Relaxed structures from a DFT study of the etch step (*Si)GeCl3 + HCl(g) → *SiH + GeCl4(g) (HCl breaking the last Ge-Si back bond) on Si(111), with one H on each top Si atom

They can include metastable forms, forms that only their symmetry keeps from distorting, and reference structures, such as a clean host or a free molecule. Many lattices were held, and may come from another functional. Learned potentials proposed many of the starting structures, and made any amorphous part.

A slab (4 Cl, 1 Ge, 18 H and 54 Si atoms), relaxed in r2SCAN+rVV10 with the first 27 atoms held:
77
Lattice="11.531 0 0 -5.7655 9.9861 0 0 0 27.5" pbc="T T F"
H 1.922 1.11 6
H 5.765 1.11 6
H 9.609 1.11 6
H 0 4.438 6
H 3.844 4.438 6
H 7.687 4.438 6
H -1.922 7.767 6
H 1.922 7.767 6
H 5.766 7.767 6
Si 1.922 1.11 7.496
Si 5.765 1.11 7.496
Si 9.609 1.11 7.496
Si 0 4.438 7.496
Si 3.844 4.438 7.496
Si 7.687 4.438 7.496
Si -1.922 7.767 7.496
Si 1.922 7.767 7.496
Si 5.766 7.767 7.496
Si 0 0 8.28
Si 3.844 0 8.28
Si 7.687 0 8.28
Si -1.922 3.329 8.28
Si 1.922 3.329 8.28
Si 5.766 3.329 8.28
Si -3.844 6.657 8.28
Si 0 6.657 8.28
Si 3.844 6.657 8.28
Si -0.001 0.002 10.626
Si 3.844 0.001 10.624
Si 7.689 0.002 10.624
Si 1.921 3.327 10.633
Si 5.767 3.329 10.635
Si 9.609 3.326 10.628
Si 0.002 6.654 10.623
Si 3.845 6.657 10.633
Si 7.685 6.656 10.625
Si 0 2.218 11.421
Si 3.845 2.219 11.423
Si 7.688 2.217 11.42
Si -1.922 5.549 11.397
Si 1.925 5.545 11.423
Si 5.765 5.547 11.429
Si -3.842 8.876 11.399
Si 0.001 8.874 11.39
Si 3.843 8.878 11.413
Si -1.925 5.554 13.737
Si -3.834 8.873 13.739
Si -0.005 8.87 13.727
Si -0.001 2.217 13.775
Si 3.846 2.188 13.786
Si 7.689 2.217 13.772
Si 1.896 5.559 13.785
Si 5.792 5.563 13.794
Si 3.842 8.878 13.762
Si 1.912 1.089 14.534
Si 5.78 1.083 14.528
Si 9.609 1.106 14.532
Si -0.026 4.437 14.531
Si 3.844 4.437 14.471
Si 7.712 4.433 14.538
Si -1.916 7.766 14.513
Si 1.912 7.785 14.525
Si 5.774 7.794 14.526
H 1.915 1.035 16.023
H 5.779 1.014 16.016
H 9.609 1.1 16.026
H 7.766 4.448 16.025
H -0.078 4.469 16.02
H -1.895 7.777 16.004
H 1.866 7.814 16.015
H 5.804 7.851 16.011
Ge 3.843 4.413 16.874
Cl 5.541 3.41 17.743
Cl 2.115 3.492 17.769
Cl 3.911 6.401 17.762
H 6.325 6.505 18.182
Cl 7.593 6.727 18.192

A slab (4 Cl, 1 Ge, 18 H and 54 Si atoms), relaxed in r2SCAN+rVV10 with the first 27 atoms held:
77
Lattice="11.531 0 0 -5.7655 9.9861 0 0 0 27.5" pbc="T T F"
H 1.922 1.11 6
H 5.765 1.11 6
H 9.609 1.11 6
H 0 4.438 6
H 3.844 4.438 6
H 7.687 4.438 6
H -1.922 7.767 6
H 1.922 7.767 6
H 5.766 7.767 6
Si 1.922 1.11 7.496
Si 5.765 1.11 7.496
Si 9.609 1.11 7.496
Si 0 4.438 7.496
Si 3.844 4.438 7.496
Si 7.687 4.438 7.496
Si -1.922 7.767 7.496
Si 1.922 7.767 7.496
Si 5.766 7.767 7.496
Si 0 0 8.28
Si 3.844 0 8.28
Si 7.687 0 8.28
Si -1.922 3.329 8.28
Si 1.922 3.329 8.28
Si 5.766 3.329 8.28
Si -3.844 6.657 8.28
Si 0 6.657 8.28
Si 3.844 6.657 8.28
Si 0 0 10.626
Si 3.843 -0.001 10.626
Si 7.687 0 10.628
Si 1.921 3.33 10.629
Si 5.764 3.327 10.629
Si 9.608 3.328 10.628
Si -3.843 6.656 10.626
Si 0.001 6.658 10.628
Si 3.844 6.657 10.629
Si 0 2.219 11.411
Si 3.843 2.216 11.413
Si 7.687 2.218 11.415
Si -1.92 5.547 11.412
Si 1.922 5.549 11.416
Si 5.767 5.547 11.412
Si -3.844 8.874 11.41
Si -0.001 8.878 11.412
Si 3.845 8.877 11.411
Si -0.001 2.219 13.761
Si 3.842 2.214 13.763
Si 7.687 2.218 13.766
Si -1.92 5.547 13.762
Si 5.77 5.548 13.763
Si 1.921 5.551 13.768
Si -3.844 8.872 13.76
Si -0.003 8.879 13.761
Si 3.845 8.877 13.761
Si 1.919 1.104 14.519
Si 5.765 1.109 14.529
Si 9.61 1.109 14.523
Si 0.001 4.436 14.526
Si 3.846 4.436 14.505
Si 7.693 4.437 14.524
Si -1.922 7.765 14.524
Si 1.92 7.773 14.52
Si 5.765 7.766 14.524
H 1.909 1.092 16.014
H 5.764 1.108 16.024
H 9.612 1.108 16.019
H -0.004 4.433 16.021
H 3.851 4.434 15.995
H 7.704 4.436 16.019
H -1.924 7.764 16.021
H 1.914 7.797 16.014
H 5.766 7.769 16.02
Cl 2.328 5.837 18.268
Cl 3.314 2.521 18.358
Cl 5.694 5.033 18.386
Ge 3.757 4.477 19.035
Cl 3.688 4.516 21.149

A slab (4 Cl, 1 Ge, 18 H and 54 Si atoms), relaxed in r2SCAN+rVV10 with the first 27 atoms held:
77
Lattice="11.531 0 0 -5.7655 9.9861 0 0 0 27.5" pbc="T T F"
H 1.922 1.11 6
H 5.765 1.11 6
H 9.609 1.11 6
H 0 4.438 6
H 3.844 4.438 6
H 7.687 4.438 6
H -1.922 7.767 6
H 1.922 7.767 6
H 5.766 7.767 6
Si 1.922 1.11 7.496
Si 5.765 1.11 7.496
Si 9.609 1.11 7.496
Si 0 4.438 7.496
Si 3.844 4.438 7.496
Si 7.687 4.438 7.496
Si -1.922 7.767 7.496
Si 1.922 7.767 7.496
Si 5.766 7.767 7.496
Si 0 0 8.28
Si 3.844 0 8.28
Si 7.687 0 8.28
Si -1.922 3.329 8.28
Si 1.922 3.329 8.28
Si 5.766 3.329 8.28
Si -3.844 6.657 8.28
Si 0 6.657 8.28
Si 3.844 6.657 8.28
Si 3.844 0.004 10.624
Si 7.689 0.003 10.628
Si 11.528 0.001 10.627
Si 1.921 3.327 10.634
Si 5.767 3.33 10.633
Si 9.61 3.326 10.625
Si -3.846 6.659 10.624
Si 0.002 6.656 10.623
Si 3.843 6.66 10.633
Si -0.001 2.22 11.42
Si 3.845 2.222 11.427
Si 7.689 2.22 11.419
Si -1.923 5.547 11.395
Si 1.924 5.546 11.422
Si 5.765 5.548 11.424
Si -3.842 8.879 11.399
Si 0 8.876 11.396
Si 3.844 8.879 11.422
Si -1.925 5.554 13.733
Si -3.837 8.877 13.739
Si -0.008 8.872 13.736
Si 0 2.217 13.772
Si 3.845 2.189 13.792
Si 7.691 2.22 13.769
Si 1.894 5.562 13.783
Si 5.791 5.567 13.786
Si 3.841 8.877 13.777
Si 1.91 1.092 14.54
Si 5.784 1.088 14.529
Si 9.61 1.111 14.538
Si -0.026 4.437 14.529
Si 3.844 4.441 14.464
Si 7.709 4.439 14.533
Si -1.923 7.765 14.515
Si 1.906 7.785 14.533
Si 5.779 7.792 14.533
H 1.9 1.038 16.027
H 5.809 1.033 16.016
H 9.609 1.114 16.032
H -0.077 4.471 16.018
H 7.755 4.464 16.023
H -1.92 7.75 16.007
H 1.856 7.805 16.022
H 5.83 7.819 16.021
Ge 3.819 4.453 16.867
Cl 2.109 3.475 17.742
Cl 5.512 3.419 17.762
Cl 3.866 6.414 17.754
H 4.343 1.289 18.225
Cl 3.945 0.066 18.264

A slab (4 Cl, 1 Ge, 18 H and 54 Si atoms), relaxed in r2SCAN+rVV10 with the first 27 atoms held:
77
Lattice="11.531 0 0 -5.7655 9.9861 0 0 0 27.5" pbc="T T F"
H 1.922 1.11 6
H 5.765 1.11 6
H 9.609 1.11 6
H 0 4.438 6
H 3.844 4.438 6
H 7.687 4.438 6
H -1.922 7.767 6
H 1.922 7.767 6
H 5.766 7.767 6
Si 1.922 1.11 7.496
Si 5.765 1.11 7.496
Si 9.609 1.11 7.496
Si 0 4.438 7.496
Si 3.844 4.438 7.496
Si 7.687 4.438 7.496
Si -1.922 7.767 7.496
Si 1.922 7.767 7.496
Si 5.766 7.767 7.496
Si 0 0 8.28
Si 3.844 0 8.28
Si 7.687 0 8.28
Si -1.922 3.329 8.28
Si 1.922 3.329 8.28
Si 5.766 3.329 8.28
Si -3.844 6.657 8.28
Si 0 6.657 8.28
Si 3.844 6.657 8.28
Si 3.844 0.001 10.628
Si 7.688 0 10.623
Si -1.923 3.331 10.621
Si 1.924 3.329 10.632
Si 5.766 3.331 10.632
Si 0.003 6.655 10.628
Si 3.844 6.655 10.633
Si 7.685 6.659 10.629
Si -5.763 9.984 10.623
Si -0.002 2.218 11.397
Si 3.847 2.22 11.425
Si 7.69 2.218 11.405
Si -1.923 5.549 11.403
Si 1.925 5.545 11.432
Si 5.766 5.547 11.431
Si -3.841 8.877 11.415
Si 0.001 8.875 11.402
Si 3.845 8.877 11.404
Si -0.006 2.22 13.737
Si 7.696 2.217 13.749
Si -1.923 5.555 13.746
Si -0.001 8.871 13.745
Si 3.845 8.881 13.748
Si 3.851 2.194 13.787
Si 1.902 5.558 13.799
Si 5.79 5.564 13.797
Si -3.837 8.878 13.766
Si 1.903 1.112 14.518
Si 5.792 1.093 14.524
Si 9.614 1.109 14.516
Si -0.023 4.425 14.525
Si 3.849 4.435 14.492
Si 7.71 4.427 14.53
Si -1.915 7.766 14.527
Si 1.926 7.789 14.53
Si 5.764 7.793 14.536
H 1.858 1.132 16.006
H 5.831 1.064 16.013
H 9.619 1.111 16.009
H -0.071 4.396 16.014
H 7.751 4.406 16.02
H -1.899 7.757 16.019
H 1.923 7.833 16.021
H 5.753 7.836 16.024
Ge 3.851 4.436 16.916
Cl 3.944 2.457 17.818
Cl 2.11 5.343 17.802
Cl 5.522 5.466 17.804
H 2.45 0.362 18.229
Cl -3.775 9.151 18.293

A slab (4 Cl, 1 Ge, 18 H and 54 Si atoms), relaxed in r2SCAN+rVV10 with the first 27 atoms held:
77
Lattice="11.531 0 0 -5.7655 9.9861 0 0 0 27.5" pbc="T T F"
H 1.922 1.11 6
H 5.765 1.11 6
H 9.609 1.11 6
H 0 4.438 6
H 3.844 4.438 6
H 7.687 4.438 6
H -1.922 7.767 6
H 1.922 7.767 6
H 5.766 7.767 6
Si 1.922 1.11 7.496
Si 5.765 1.11 7.496
Si 9.609 1.11 7.496
Si 0 4.438 7.496
Si 3.844 4.438 7.496
Si 7.687 4.438 7.496
Si -1.922 7.767 7.496
Si 1.922 7.767 7.496
Si 5.766 7.767 7.496
Si 0 0 8.28
Si 3.844 0 8.28
Si 7.687 0 8.28
Si -1.922 3.329 8.28
Si 1.922 3.329 8.28
Si 5.766 3.329 8.28
Si -3.844 6.657 8.28
Si 0 6.657 8.28
Si 3.844 6.657 8.28
Si 3.844 0.002 10.624
Si 7.69 0.001 10.628
Si 11.529 0.001 10.626
Si 1.922 3.327 10.633
Si 5.766 3.328 10.634
Si 9.608 3.326 10.625
Si 0.003 6.655 10.623
Si 3.845 6.659 10.633
Si 7.685 6.657 10.623
Si -0.002 2.22 11.415
Si 3.844 2.219 11.426
Si 7.689 2.218 11.421
Si -1.921 5.548 11.392
Si 1.926 5.546 11.424
Si 5.765 5.546 11.424
Si -3.842 8.876 11.397
Si 0 8.874 11.395
Si 3.845 8.877 11.422
Si -1.92 5.555 13.729
Si -3.835 8.871 13.737
Si -0.005 8.873 13.735
Si -0.002 2.219 13.766
Si 3.845 2.186 13.79
Si 7.689 2.218 13.773
Si 1.899 5.562 13.786
Si 5.792 5.562 13.786
Si 3.846 8.877 13.776
Si 1.906 1.088 14.526
Si 5.782 1.087 14.536
Si 9.611 1.11 14.536
Si -0.022 4.438 14.527
Si 3.845 4.435 14.47
Si 7.715 4.438 14.529
Si -1.919 7.765 14.513
Si 1.911 7.787 14.532
Si 5.781 7.787 14.534
H 1.881 1.034 16.013
H 5.792 1.027 16.023
H 9.615 1.113 16.03
H -0.07 4.466 16.017
H 7.77 4.472 16.018
H -1.917 7.75 16.004
H 1.859 7.814 16.021
H 5.833 7.815 16.023
Ge 3.865 4.438 16.873
Cl 5.569 3.438 17.738
Cl 2.165 3.414 17.767
Cl 3.847 6.4 17.758
Cl 3.714 0.026 18.235
H 3.352 1.261 18.225
